Relaxed structures from a DFT study of these cases:
- an O vacancy near the interface of amorphous SiO2 on amorphous InGaZnO4
- an O vacancy with 2 N in place of 2 O beside it near the interface of amorphous SiO2 on amorphous InGaZnO4

They can include metastable forms and reference structures, such as a clean host or a free molecule. Learned potentials proposed many of the starting structures, and made any amorphous part.

A periodic cell (Ga20In20N2O147Si35Zn20, charge +3, net moment 1 μB), relaxed in r2SCAN:
244
Lattice="11 0 0 0 11 0 0 0 26.3236" pbc="T T T"
Si 9.321 10.094 0.144
O 7.649 10.052 0.221
O 4.639 10.251 0.304
O 6.705 1.886 0.422
Zn 0.504 5.735 0.534
O 9.86 0.56 0.645
O 1.628 7.395 0.567
Zn 8.705 2.146 0.705
O 4.6 3.685 0.684
Ga 6.232 0.163 0.761
O 2.01 2.361 0.771
O 1.863 10.297 0.75
In 5.439 5.767 0.975
O 9.606 5.978 1.052
O 10.033 9.016 1.134
O 6.75 7.423 1.162
In 0.789 0.86 1.628
Ga 0.98 8.703 1.879
Zn 2.947 3.643 1.998
In 8.718 7.543 1.975
O 9.05 3.282 2.204
O 1.106 4.744 2.183
O 6.136 10.935 2.544
Zn 4.597 9.621 2.64
O 4.388 5.581 2.737
O 2.694 8.647 2.812
Ga 10.677 3.728 2.877
O 10.952 7.553 3.107
O 6.081 3.013 3.209
O 0.617 10.314 3.171
O 0.461 2.103 3.266
O 3.582 0.146 3.376
Zn 7.907 2.656 3.595
Zn 3.717 7.191 3.627
O 3.406 3.029 3.745
O 8.23 8.624 3.707
Zn 0.866 5.985 3.777
Zn 7.487 10.396 3.844
Ga 5.532 4.635 3.864
In 5.079 1.394 4.027
O 7.043 5.755 4.008
Ga 2.267 10.112 4.061
O 8.633 0.944 4.248
O 5.146 8.434 4.185
O 10.384 4.683 4.497
In 10.7 0.742 4.707
Zn 6.83 7.561 4.782
O 2.427 6.357 4.854
In 10.038 8.292 4.854
Ga 2.626 2.344 5.217
O 6.277 0.068 5.291
O 1.771 0.736 5.446
In 8.405 5.109 5.489
O 7.384 3.266 5.609
O 4.867 4.818 5.608
O 2.587 9.22 5.644
Zn 5.078 9.543 5.844
O 10.364 10.024 5.865
O 8.688 7.114 6.011
O 4.303 2.041 6.056
Ga 3.113 5.121 6.055
O 0.282 7.17 6.234
In 7.991 1.302 6.318
O 10.233 2.031 6.306
Zn 10.946 3.834 6.255
O 1.945 3.71 6.355
Ga 2.011 7.69 6.47
Ga 5.685 3.589 6.81
O 6.211 8.072 6.78
O 9.58 4.884 7.345
In 2.082 10.641 7.25
O 3.168 6.453 7.356
O 4.28 10.281 7.508
O 6.266 1.909 7.585
Ga 10.052 6.769 7.577
Ga 4.605 1.1 7.735
O 6.723 4.997 7.662
Zn 5.348 6.546 7.754
Zn 9.962 10.039 7.752
O 7.997 10.673 7.779
Ga 7.503 8.819 7.856
O 4.243 3.996 8.186
O 1.804 8.716 8.195
Zn 10.587 1.852 8.284
O 8.679 2.255 8.389
O 9.234 8.278 8.403
O 0.404 0.096 8.479
O 2.864 1.404 8.454
Ga 2.606 3.232 8.643
Ga 8.104 4.048 8.555
O 0.768 3.373 8.898
O 0.376 6.324 8.982
Ga 7.125 1.268 9.191
O 4.519 7.561 9.312
In 2.374 7.011 9.376
O 5.231 0.716 9.641
O 6.799 8.883 9.589
In 4.806 9.638 9.571
Ga 10.9 4.738 9.761
O 6.859 3.171 9.875
O 9.046 4.888 9.948
Zn 1.074 9.715 9.876
Zn 5.13 4.008 10.055
O 3.294 3.25 10.547
In 8.402 9.464 10.736
O 3.022 10.148 10.704
O 7.838 0.549 10.759
O 10.374 10.091 10.805
In 3.248 1.193 10.855
O 6.221 5.637 10.947
O 3.356 5.925 10.96
Ga 4.927 6.889 11.023
O 1.496 8.135 11.042
O 9.885 2.377 11.266
Ga 8.012 5.609 11.331
O 0.55 5.003 11.536
Ga 10.604 0.734 11.62
In 7.846 2.503 11.603
O 8.93 7.159 11.713
O 1.328 1.318 11.862
Zn 2.573 4.475 11.905
In 0.026 7.116 12.007
O 4.787 8.417 12.038
O 5.951 2.599 12.488
Zn 10.396 3.761 12.543
In 2.731 8.979 12.648
O 8.333 4.361 12.681
O 7.577 9.389 12.656
O 3.691 1.265 12.978
O 9.945 0.07 13.318
Ga 5.765 9.22 13.438
O 5.976 0.101 13.454
Zn 7.94 0.132 13.492
Si 5.195 1.535 13.524
O 1.775 7.166 13.501
Zn 8.481 7.941 13.564
O 10.359 8.407 13.584
O 1.345 10.206 13.801
In 1.78 1.43 13.926
N 2.496 4.428 14.025
O 8.271 1.99 14.093
O 10.924 2.669 14.085
O 10.84 5.557 14.094
Si 10.779 9.878 14.096
In 6.801 3.638 14.302
Si 1.491 5.824 14.279
O 4.05 9.316 14.383
O 6.69 8.019 14.567
O 6.111 5.437 14.794
O 5.372 2.283 14.918
Si 9.597 2.417 14.968
O 8.546 6.472 15.21
N 2.685 5.133 15.276
Si 9.751 5.399 15.349
O 9.064 3.932 15.448
Si 6.869 6.671 15.441
O 10.261 9.954 15.634
O 2.16 1.853 15.839
Si 4.071 9.669 15.993
O 9.844 1.467 16.228
O 5.371 10.599 16.211
O 10.787 5.668 16.503
O 2.733 10.393 16.518
O 7.885 10.778 16.525
Si 9.489 10.931 16.673
O 4.31 8.342 16.853
O 4.346 3.614 16.983
Si 3.328 4.833 16.958
O 6.53 6.888 16.993
Si 2.445 0.903 17.097
Si 6.469 0.124 17.265
O 6.284 1.719 17.5
O 1.903 4.651 17.716
O 4.112 6.032 17.707
Si 5.136 7.293 17.749
Si 0.448 5.332 17.932
O 3.73 1.334 18.001
Si 4.899 2.443 17.965
O 1.196 0.93 18.11
O 9.965 10.608 18.166
O 0.539 6.818 18.523
O 10.452 4.35 18.7
O 6.368 10.369 18.692
Si 10.944 0.571 19.043
O 5.613 7.903 19.181
O 10.022 1.853 19.394
O 5.23 3.094 19.406
O 2.563 7.829 19.819
Si 5.76 9.415 19.845
Si 10.256 3.338 19.949
Si 1.081 7.208 19.978
O 4.24 9.783 20.274
O 0.46 10.878 20.385
O 3.034 3.991 20.48
Si 4.616 3.804 20.709
O 0.124 8.29 20.681
O 0.601 3.295 20.834
O 9.001 3.874 20.823
O 1.124 5.846 20.828
O 5.223 5.297 20.919
Si 3.312 8.673 20.988
Si 1.685 4.399 21.246
O 6.583 9.571 21.233
Si 0.637 9.654 21.405
O 2.184 9.447 21.846
O 4.118 7.596 21.898
O 4.875 2.922 22.035
Si 5.045 6.302 22.176
Si 8.739 3.839 22.415
O 6.522 6.832 22.522
O 7.417 2.99 22.736
O 10.786 9.913 22.726
Si 6.661 10.254 22.733
O 5.971 0.722 22.801
O 1.923 4.493 22.828
O 8.94 8.006 22.921
Si 5.977 2.311 23.043
O 8.245 10.543 22.977
O 10.081 3.256 23.097
O 8.595 5.333 23.093
Si 7.923 6.812 23.288
O 4.388 5.427 23.406
Si 9.397 9.505 23.392
O 6.068 9.32 23.904
Si 2.937 4.943 23.983
O 5.572 2.687 24.579
Si 10.548 3.331 24.643
O 2.382 6.26 24.765
O 0.715 2.228 24.856
O 2.963 3.615 24.931
O 7.676 6.887 24.9
O 9.675 9.619 24.979
O 2.879 9.005 25.122
O 2.969 0.829 25.205
O 10.901 4.829 25.199
O 9.135 3.082 25.441
Si 2.22 2.275 25.476
In 8.703 5.19 25.73
Si 2.812 7.488 25.736
In 6.266 8.373 25.67
Si 3.086 10.386 25.976
Si 5.845 3.156 26.104
O 6.781 4.507 26.206
O 4.377 7.212 26.182

A periodic cell (Ga20In20N2O147Si35Zn20, charge +4), relaxed in r2SCAN:
244
Lattice="11 0 0 0 11 0 0 0 26.3236" pbc="T T T"
O 6.812 4.554 0.029
O 7.689 10.098 0.194
Si 9.358 10.122 0.168
O 4.668 10.274 0.181
O 6.696 1.911 0.427
Zn 0.48 5.745 0.521
O 1.597 7.404 0.485
O 9.903 0.596 0.632
Zn 8.729 2.162 0.637
O 4.558 3.738 0.637
Ga 6.233 0.173 0.731
O 1.986 2.419 0.685
O 1.913 10.317 0.716
In 5.393 5.831 0.992
O 9.588 6.018 1.012
O 6.694 7.49 1.156
O 10.024 9.046 1.189
In 0.849 0.87 1.601
In 8.677 7.559 1.939
Ga 0.965 8.683 1.865
Zn 2.921 3.682 1.966
O 9.05 3.291 2.148
O 1.081 4.75 2.162
O 6.095 10.885 2.502
O 4.32 5.559 2.723
Zn 4.587 9.564 2.666
O 2.682 8.605 2.794
Ga 10.671 3.708 2.851
O 10.953 7.524 3.09
O 0.612 10.303 3.121
O 0.467 2.092 3.244
O 6.036 2.983 3.158
O 3.564 0.091 3.377
Zn 7.866 2.633 3.492
O 3.361 2.978 3.688
Zn 3.66 7.148 3.672
O 8.18 8.596 3.677
Ga 5.48 4.599 3.828
Zn 0.839 5.957 3.796
Zn 7.475 10.38 3.793
O 6.997 5.71 3.948
In 5.046 1.366 3.994
Ga 2.229 10.078 4.051
O 8.589 0.952 4.168
O 5.118 8.372 4.21
O 10.365 4.63 4.485
In 10.648 0.719 4.647
Zn 6.816 7.503 4.784
In 9.987 8.256 4.809
O 2.395 6.279 4.895
Ga 2.566 2.298 5.154
O 6.27 0.044 5.251
O 1.705 0.693 5.413
In 8.383 5.043 5.405
O 7.312 3.239 5.587
O 4.827 4.772 5.569
O 2.46 9.165 5.628
Zn 5.107 9.508 5.827
O 10.202 10.018 5.787
O 8.62 7.047 5.935
O 4.246 1.989 5.995
Ga 3.101 5.05 6.127
O 0.21 7.138 6.179
In 7.934 1.27 6.266
O 10.144 1.975 6.273
Zn 10.882 3.774 6.266
O 1.89 3.639 6.352
Ga 1.948 7.615 6.449
Ga 5.651 3.548 6.76
O 6.17 8.036 6.829
In 2.005 10.581 7.225
O 9.478 4.829 7.317
O 3.141 6.438 7.371
O 4.231 10.23 7.434
Ga 9.981 6.709 7.514
O 6.2 1.867 7.552
Ga 4.54 1.056 7.666
O 6.598 4.941 7.721
Zn 9.853 10.009 7.672
Zn 5.288 6.524 7.786
O 7.888 10.645 7.785
Ga 7.454 8.772 7.912
O 4.11 3.958 8.072
O 1.719 8.656 8.187
Zn 10.497 1.774 8.258
O 9.198 8.229 8.348
O 0.305 0.018 8.426
O 2.791 1.313 8.381
O 8.608 2.212 8.391
Ga 2.493 3.132 8.514
Ga 8.005 3.997 8.568
O 0.343 6.204 8.831
O 0.668 3.286 8.866
Ga 7.078 1.166 9.142
In 2.27 6.956 9.371
O 4.436 7.547 9.361
In 4.772 9.593 9.456
O 5.15 0.65 9.594
Ga 10.786 4.692 9.686
O 6.765 8.812 9.652
Zn 0.829 9.541 9.786
O 6.754 3.089 9.864
Zn 5.064 4.004 9.91
O 8.947 4.837 9.958
O 3.264 3.137 10.419
O 2.956 10.057 10.601
O 7.753 0.45 10.732
In 3.219 1.108 10.828
In 8.363 9.37 10.835
O 10.296 10.083 10.827
O 6.138 5.619 10.925
O 3.278 5.882 10.932
O 1.266 7.989 11.044
Ga 4.84 6.859 11.062
O 9.807 2.327 11.4
O 0.491 4.881 11.425
Ga 7.932 5.568 11.371
In 7.75 2.401 11.568
Zn 2.343 4.359 11.557
Ga 10.547 0.69 11.678
O 8.892 7.092 11.785
O 1.303 1.21 11.87
O 4.703 8.346 12.207
In 0.097 6.848 12.342
In 2.589 9.009 12.399
O 5.921 2.293 12.556
Zn 10.302 3.753 12.637
O 8.069 4.233 12.668
O 7.624 9.331 12.807
O 3.64 1.018 12.998
O 9.936 10.961 13.389
Ga 5.856 9.05 13.465
Si 5.113 1.336 13.625
N 2.753 4.111 13.649
O 2.156 7.3 13.576
Zn 8.507 7.775 13.647
Zn 7.911 0.064 13.71
O 10.392 8.296 13.732
O 10.413 5.421 13.758
O 5.873 10.879 13.755
O 1.354 10.098 13.856
In 1.704 1.24 13.951
O 10.935 2.551 14.144
O 8.247 1.902 14.247
Si 10.777 9.788 14.177
In 6.74 3.508 14.311
N 3.028 4.242 14.702
O 6.612 7.871 14.671
O 5.215 2.223 14.955
O 6.113 5.279 15.004
O 3.802 8.762 14.979
Si 9.606 2.384 15.056
Si 2.827 7.325 15.051
Si 9.778 5.354 15.227
O 8.536 6.433 15.335
O 9.097 3.891 15.513
Si 6.875 6.544 15.579
O 10.335 9.93 15.737
O 2.312 1.633 15.825
O 9.879 1.447 16.327
O 10.962 5.637 16.266
O 5.373 10.457 16.376
Si 4.091 9.489 16.462
O 7.933 10.726 16.558
Si 9.544 10.914 16.751
O 2.753 10.258 16.9
O 6.582 6.789 17.147
Si 2.505 0.852 17.202
Si 6.531 0.086 17.319
O 6.322 1.699 17.463
O 4.322 3.732 17.511
O 4.446 8.317 17.483
Si 0.45 5.522 17.784
O 2.006 5.011 17.864
O 3.8 1.3 18.101
Si 4.995 2.368 18.11
O 1.236 1.064 18.168
Si 5.439 7.268 18.183
O 10.018 10.659 18.262
Si 3.499 4.811 18.36
O 0.392 7.016 18.394
O 10.511 4.473 18.561
O 4.444 6.059 18.601
O 6.501 10.453 18.799
Si 10.988 0.671 19.096
O 10.081 1.976 19.411
O 6.134 7.941 19.478
O 5.449 2.864 19.61
O 2.53 8.055 19.651
Si 10.348 3.494 19.841
Si 1.054 7.416 19.804
Si 6.003 9.493 20.003
O 3.27 4.217 20.052
O 4.43 9.727 20.328
O 0.525 0.012 20.452
O 0.784 3.467 20.634
O 1.269 6.016 20.603
O 0.129 8.421 20.641
O 9.127 4.058 20.744
Si 4.827 3.76 20.774
Si 3.356 8.685 20.912
Si 1.837 4.595 21.007
O 5.434 5.216 21.041
Si 0.7 9.74 21.419
O 6.798 9.797 21.354
O 4.059 7.454 21.726
O 2.259 9.472 21.804
O 4.752 2.934 22.136
Si 5.138 6.343 22.191
Si 8.757 3.974 22.316
O 7.369 3.17 22.546
O 2.323 4.61 22.508
O 6.557 7.027 22.474
O 10.872 9.965 22.758
O 6.07 0.855 22.91
O 8.977 8.12 22.949
Si 6.785 10.403 22.871
O 10.07 3.342 23.015
O 8.601 5.452 23.01
Si 6.013 2.439 23.079
O 8.355 10.682 23.197
Si 7.947 6.928 23.273
O 4.56 5.523 23.49
Si 9.496 9.581 23.47
Si 3.059 5.002 23.902
O 6.101 9.42 23.934
O 5.673 2.876 24.591
Si 10.513 3.367 24.579
O 2.393 6.293 24.636
O 0.692 2.271 24.761
O 2.932 3.642 24.782
O 7.651 6.923 24.877
O 9.82 9.601 25.046
O 2.951 0.863 25.137
O 2.866 9.029 25.05
O 10.873 4.854 25.157
O 9.086 3.106 25.349
Si 2.196 2.311 25.392
In 8.68 5.223 25.707
Si 2.784 7.51 25.661
In 6.22 8.421 25.671
Si 3.097 10.413 25.905
O 4.34 7.23 26.138
Si 5.868 3.223 26.16

A periodic cell (Ga20In20N2O147Si35Zn20, charge +4), relaxed in r2SCAN:
244
Lattice="11 0 0 0 11 0 0 0 26.3236" pbc="T T T"
O 6.828 4.567 0.051
O 7.677 10.099 0.213
Si 9.347 10.141 0.151
O 6.695 1.93 0.41
O 4.585 10.342 0.355
Zn 0.541 5.787 0.489
O 1.649 7.443 0.547
O 9.873 0.618 0.623
Zn 8.707 2.187 0.631
Ga 6.23 0.198 0.721
O 1.972 2.436 0.722
O 4.578 3.767 0.679
O 1.825 10.353 0.728
In 5.436 5.849 1.013
O 9.664 6.023 1.092
O 6.827 7.445 1.14
O 10.048 9.077 1.165
In 0.787 0.932 1.622
Ga 0.964 8.764 1.847
Zn 2.926 3.707 1.955
In 8.77 7.585 2.014
O 9.062 3.314 2.143
O 1.108 4.803 2.16
Zn 4.546 9.702 2.544
O 6.129 10.999 2.512
O 4.356 5.661 2.741
Ga 10.674 3.785 2.834
O 2.667 8.715 2.779
O 10.941 7.627 3.127
O 6.071 3.082 3.187
O 0.584 10.388 3.166
O 0.471 2.177 3.269
O 3.555 0.212 3.354
Zn 7.9 2.71 3.529
Zn 3.673 7.267 3.623
O 3.394 3.118 3.71
Zn 0.852 6.042 3.743
O 8.232 8.69 3.719
Ga 5.491 4.691 3.849
Zn 7.482 10.461 3.792
In 5.071 1.45 3.973
O 7.014 5.811 3.97
Ga 2.241 10.17 4.029
O 5.125 8.51 4.112
O 8.638 1.009 4.217
O 10.361 4.728 4.465
In 10.69 0.797 4.697
Zn 6.794 7.614 4.729
O 2.398 6.402 4.847
In 10.038 8.387 4.875
O 6.284 0.137 5.247
Ga 2.597 2.401 5.158
O 1.752 0.795 5.412
In 8.399 5.154 5.426
O 7.385 3.33 5.575
O 4.846 4.906 5.601
O 2.459 9.252 5.6
Zn 5.076 9.61 5.743
O 10.368 10.1 5.941
O 4.288 2.119 5.983
Ga 3.078 5.155 6.045
O 8.652 7.148 5.971
Zn 10.912 3.881 6.213
O 0.233 7.189 6.24
In 7.979 1.353 6.271
O 10.242 2.071 6.326
O 1.909 3.739 6.349
Ga 1.96 7.722 6.451
Ga 5.66 3.628 6.75
O 6.151 8.107 6.743
In 1.966 10.679 7.198
O 4.209 10.34 7.342
O 9.561 4.925 7.364
O 3.058 6.465 7.363
O 6.241 1.962 7.508
Ga 9.936 6.828 7.517
Ga 4.56 1.15 7.635
O 6.676 5.007 7.681
Zn 5.331 6.555 7.739
Ga 7.447 8.867 7.808
Zn 9.909 10.084 7.847
O 7.927 10.727 7.763
O 4.186 4.02 8.122
O 1.787 8.769 8.177
O 2.798 1.425 8.346
Zn 10.573 1.916 8.31
O 8.654 2.261 8.37
O 9.145 8.31 8.36
Ga 8.048 4.03 8.535
O 0.351 0.137 8.592
Ga 2.561 3.244 8.59
O 0.741 3.492 8.984
Ga 7.084 1.221 9.088
O 0.155 6.555 9.117
O 4.466 7.519 9.296
In 4.711 9.616 9.313
In 2.308 7.056 9.353
O 5.212 0.7 9.492
O 6.667 8.884 9.504
Ga 10.789 4.86 9.73
O 6.806 3.121 9.855
Zn 5.099 4.01 9.924
Zn 1.226 9.895 9.944
O 8.952 4.829 9.978
O 3.328 3.127 10.47
O 3.128 10.098 10.57
O 7.765 0.508 10.693
In 3.282 1.1 10.801
O 3.222 5.814 10.833
O 10.141 9.807 10.772
In 8.04 9.459 10.868
O 6.054 5.537 10.952
Ga 4.775 6.819 11.011
O 1.509 8.214 11.045
In 10.569 7.636 11.245
O 9.806 2.227 11.329
Ga 7.843 5.515 11.323
O 0.174 5.458 11.545
Ga 10.442 0.515 11.613
In 7.731 2.401 11.574
O 8.534 7.211 11.557
O 1.244 0.848 11.726
Zn 2.65 4.216 11.859
O 4.664 8.201 12.222
O 5.933 2.423 12.588
Zn 10.166 3.633 12.588
O 8.163 4.259 12.682
O 3.591 1.251 12.936
In 2.633 8.6 12.858
O 7.468 9.347 12.872
Si 1.117 5.484 12.985
O 9.868 10.866 13.331
O 10.296 8.209 13.384
O 1.762 6.832 13.497
Zn 8.429 7.747 13.538
Si 5.068 1.424 13.602
Ga 5.686 9.021 13.592
O 5.801 10.964 13.642
Zn 7.807 0.033 13.805
In 1.665 1.111 13.835
O 10.732 5.153 13.882
O 1.276 9.934 13.873
O 10.929 2.409 14.009
Si 10.681 9.624 14.063
O 8.269 1.869 14.256
In 6.792 3.44 14.407
O 6.689 7.628 14.542
O 4.056 9.018 14.623
N 3.842 5.811 14.703
O 5.191 2.244 14.967
Si 9.686 2.253 15.026
Si 9.945 5.226 15.307
O 8.738 6.326 15.265
O 6.372 5.104 15.389
O 9.276 3.764 15.563
Si 7.106 6.487 15.627
O 10.14 9.652 15.603
O 2.268 1.52 15.713
N 3.665 5.631 15.766
O 10.012 1.22 16.197
Si 4.15 9.44 16.21
O 0.089 5.596 16.332
O 5.434 10.41 16.369
O 7.926 10.718 16.542
O 2.812 10.148 16.739
Si 9.549 10.731 16.672
Si 2.522 0.731 17.08
O 6.863 6.979 17.144
O 4.484 8.129 17.102
O 4.338 3.632 17.239
Si 6.536 0.09 17.328
O 6.323 1.699 17.446
Si 3.66 4.991 17.63
O 2.108 5.052 17.855
Si 0.514 5.456 17.868
O 3.795 1.244 17.973
Si 4.954 2.345 18.049
Si 5.542 7.321 18.023
O 1.269 0.867 18.075
O 10.057 10.485 18.167
O 4.66 5.978 18.342
O 0.353 6.929 18.482
O 10.632 4.321 18.564
O 6.501 10.504 18.829
Si 0.015 0.52 19.005
O 10.126 1.841 19.293
O 6.037 8.011 19.383
O 5.308 2.925 19.519
O 2.497 7.919 19.688
Si 10.384 3.332 19.836
Si 1.021 7.282 19.908
Si 5.914 9.536 19.983
O 4.325 9.737 20.226
O 3.166 4.118 20.386
O 0.512 10.886 20.383
O 0.729 3.316 20.738
O 9.106 3.862 20.677
O 1.163 5.871 20.667
O 0.113 8.316 20.73
Si 4.713 3.775 20.758
Si 3.328 8.652 20.887
O 5.434 5.213 20.988
Si 1.771 4.465 21.148
Si 0.685 9.676 21.422
O 6.646 9.779 21.382
O 4.099 7.49 21.715
O 2.245 9.431 21.802
O 4.818 2.92 22.113
Si 5.113 6.308 22.149
Si 8.775 3.937 22.259
O 6.513 6.993 22.535
O 7.413 3.143 22.603
O 2.005 4.602 22.726
O 8.644 5.473 22.788
O 10.859 9.973 22.752
O 8.943 8.129 22.906
Si 6.744 10.405 22.89
O 6.053 0.857 22.99
O 10.082 3.364 23.02
Si 6.026 2.453 23.088
O 8.331 10.676 23.122
Si 7.97 6.879 23.202
O 4.444 5.482 23.402
Si 9.467 9.582 23.431
Si 2.978 5 23.942
O 6.107 9.443 24.008
O 5.663 2.925 24.594
Si 10.522 3.41 24.573
O 2.424 6.305 24.749
O 0.69 2.307 24.79
O 7.745 6.845 24.827
O 2.956 3.657 24.867
O 9.756 9.611 25.019
O 2.888 9.061 25.113
O 2.937 0.881 25.178
O 10.876 4.899 25.164
Si 2.19 2.334 25.425
O 9.105 3.147 25.366
Si 2.843 7.542 25.722
In 6.37 8.35 25.652
In 8.719 5.233 25.803
Si 3.061 10.448 25.966
Si 5.865 3.25 26.159
O 4.412 7.281 26.178

A periodic cell (Ga20In20N2O147Si35Zn20, charge +3, net moment 1 μB), relaxed in r2SCAN:
244
Lattice="11 0 0 0 11 0 0 0 26.3236" pbc="T T T"
Si 9.369 10.124 0.147
O 7.698 10.076 0.217
O 6.705 1.897 0.305
O 4.603 10.316 0.362
Zn 0.558 5.746 0.536
O 9.892 0.596 0.639
Zn 8.725 2.174 0.605
O 4.614 3.732 0.61
O 1.665 7.412 0.585
Ga 6.242 0.184 0.723
O 1.976 2.411 0.724
O 1.858 10.327 0.764
In 5.466 5.803 1.011
O 9.675 5.984 1.097
O 6.843 7.409 1.129
O 10.069 9.039 1.138
In 0.805 0.893 1.653
Ga 0.979 8.722 1.898
Zn 2.957 3.677 1.97
In 8.787 7.553 2.006
O 9.082 3.257 2.144
O 1.118 4.75 2.191
O 6.147 10.952 2.51
Zn 4.576 9.623 2.592
O 4.349 5.563 2.718
O 2.679 8.645 2.827
Ga 10.687 3.719 2.864
O 6.092 3.004 3.149
O 10.934 7.575 3.142
O 0.613 10.327 3.183
O 0.482 2.111 3.307
O 3.609 0.09 3.464
Zn 7.923 2.645 3.542
Zn 3.67 7.169 3.65
O 3.407 2.975 3.691
O 8.219 8.619 3.706
Ga 5.512 4.607 3.828
Zn 0.827 5.985 3.799
Zn 7.513 10.4 3.791
In 5.111 1.383 3.99
O 7.025 5.725 3.954
O 5.141 8.401 4.132
Ga 2.247 10.09 4.104
O 8.645 0.945 4.209
O 10.358 4.657 4.486
In 10.691 0.713 4.731
Zn 6.817 7.52 4.761
O 2.402 6.304 4.869
In 9.995 8.29 4.907
Ga 2.622 2.287 5.166
O 6.319 0.043 5.269
O 1.752 0.694 5.463
In 8.377 5.076 5.458
O 7.374 3.23 5.568
O 4.854 4.802 5.564
O 2.409 9.144 5.668
Zn 5.111 9.511 5.758
O 10.211 10.033 5.93
O 4.331 2.026 5.986
O 8.597 7.085 5.983
Ga 3.11 5.075 6.08
Zn 10.92 3.81 6.249
O 0.197 7.067 6.22
In 7.982 1.246 6.304
O 10.169 2.016 6.308
O 1.932 3.644 6.34
Ga 1.92 7.601 6.51
Ga 5.674 3.545 6.742
O 6.13 8.019 6.794
O 9.513 4.825 7.337
In 2.042 10.553 7.296
O 3.085 6.392 7.39
O 4.251 10.241 7.355
Ga 4.644 1.044 7.638
O 6.287 1.899 7.558
Ga 10 6.69 7.597
O 6.679 4.935 7.661
Zn 5.277 6.466 7.794
Ga 7.464 8.754 7.824
Zn 9.945 9.983 7.882
O 7.932 10.637 7.859
O 4.196 3.996 8.075
O 1.646 8.602 8.215
O 2.885 1.371 8.312
Zn 10.59 1.816 8.259
O 9.163 8.191 8.39
O 0.396 0.083 8.493
O 8.681 2.172 8.489
Ga 2.558 3.195 8.518
Ga 8.034 3.955 8.538
O 0.723 3.354 8.884
O 0.282 6.251 9.006
Ga 7.139 1.118 9.214
O 4.409 7.46 9.35
In 4.77 9.523 9.354
O 5.308 0.566 9.526
In 2.238 6.977 9.457
O 6.731 8.745 9.556
Ga 10.793 4.67 9.805
O 6.788 3.063 9.875
Zn 5.077 3.931 9.927
O 8.922 4.788 9.967
Zn 1.062 9.633 10.038
O 2.975 10.023 10.246
O 3.284 3.086 10.375
In 3.093 1.019 10.604
O 10.198 9.915 10.559
In 8.337 9.114 10.752
O 7.93 0.501 10.937
O 6.091 5.609 10.895
O 3.218 5.811 10.963
Ga 4.762 6.824 11.077
Ga 7.883 5.588 11.305
Ga 10.332 0.538 11.437
O 9.978 2.348 11.423
O 1.411 8.039 11.379
In 7.938 2.584 11.535
O 0.365 4.948 11.55
O 1.168 0.783 11.591
O 8.864 7.097 11.725
Zn 2.614 4.263 11.828
In 10.986 6.839 12.309
O 4.515 8.228 12.261
O 5.923 2.35 12.494
O 7.312 9.222 12.616
O 3.615 0.8 12.7
Zn 0.047 3.393 12.724
O 8.009 4.353 12.673
Zn 7.747 0.092 13.091
In 2.554 8.494 13.124
O 9.767 10.784 13.152
Si 4.986 1.324 13.342
N 2.051 3.299 13.353
Ga 5.576 9.113 13.543
In 1.639 1.161 13.624
Zn 8.301 7.851 13.584
O 10.235 8.207 13.764
O 5.831 10.997 13.753
O 1.744 6.654 13.912
O 1.192 10.037 13.95
O 8.017 1.821 14.1
In 6.682 3.587 14.133
Si 10.584 9.753 14.127
O 10.717 2.2 14.284
O 10.755 5.208 14.432
O 4.673 2.395 14.603
O 6.439 7.856 14.607
N 2.321 4.004 14.657
O 3.916 9.101 14.673
Si 1.39 5.427 14.917
O 8.242 6.229 14.874
Si 9.312 2.217 15.033
O 5.821 5.2 14.96
O 8.779 3.75 15.427
Si 9.421 5.237 15.394
Si 6.653 6.486 15.425
Si 3.397 2.978 15.495
O 10.052 9.967 15.642
O 2.549 1.55 15.779
Si 4.016 9.374 16.285
O 9.436 1.414 16.412
O 1.339 5.605 16.527
O 5.229 10.402 16.514
O 9.769 5.782 16.839
O 2.684 10.13 16.837
O 7.721 10.551 16.752
Si 9.302 10.841 16.777
O 4.077 3.475 16.869
O 6.619 6.747 17.013
O 4.337 8.029 17.118
Si 2.508 0.691 17.225
O 6.116 1.742 17.279
Si 6.359 0.126 17.401
Si 0.152 5.634 17.659
O 1.103 0.957 17.914
Si 4.801 2.463 17.945
Si 5.462 7.28 18.034
O 3.693 1.279 18.157
O 9.933 10.565 18.229
O 10.995 4.293 18.534
O 0.333 6.965 18.511
O 4.63 6.036 18.712
Si 10.948 0.579 18.989
O 6.307 10.78 18.975
O 6.143 8.183 19.193
O 10.129 1.919 19.34
O 5.223 3.213 19.289
Si 10.507 3.408 19.818
O 2.454 7.863 19.777
Si 0.963 7.264 19.955
Si 5.863 9.598 19.982
O 4.268 9.683 20.226
O 0.598 10.912 20.288
O 3.129 4.27 20.458
Si 4.693 3.95 20.628
O 9.234 4.031 20.618
O 0.067 8.365 20.715
O 0.78 3.294 20.805
O 1.01 5.89 20.783
O 5.454 5.362 20.941
Si 3.278 8.636 20.941
Si 1.736 4.518 21.214
Si 0.66 9.725 21.379
O 6.586 9.745 21.405
O 4.076 7.54 21.824
O 2.198 9.456 21.827
O 4.933 3.002 21.916
Si 8.839 4.006 22.194
Si 5.104 6.354 22.19
O 7.495 3.154 22.478
O 6.496 7.027 22.619
O 10.791 10.091 22.666
O 1.954 4.63 22.797
O 8.648 5.52 22.768
O 6.032 0.905 22.887
O 8.936 8.181 22.891
Si 6.697 10.435 22.887
Si 6.077 2.508 22.952
O 10.116 3.423 22.996
O 8.282 10.713 23.123
Si 7.987 6.92 23.216
O 4.441 5.447 23.383
Si 9.446 9.644 23.406
Si 2.987 4.974 23.97
O 6.072 9.522 24.055
O 5.726 2.98 24.471
Si 10.547 3.413 24.554
O 0.706 2.297 24.769
O 2.463 6.264 24.811
O 7.806 6.885 24.843
O 2.987 3.604 24.854
O 9.78 9.664 24.986
O 2.893 9.028 25.141
O 2.938 0.845 25.187
O 10.901 4.888 25.178
O 9.127 3.131 25.335
Si 2.196 2.301 25.429
In 6.374 8.356 25.661
In 8.748 5.227 25.787
Si 2.861 7.516 25.768
Si 3.078 10.419 25.988
Si 5.894 3.236 26.061
O 4.435 7.268 26.208
O 6.856 4.549 26.319
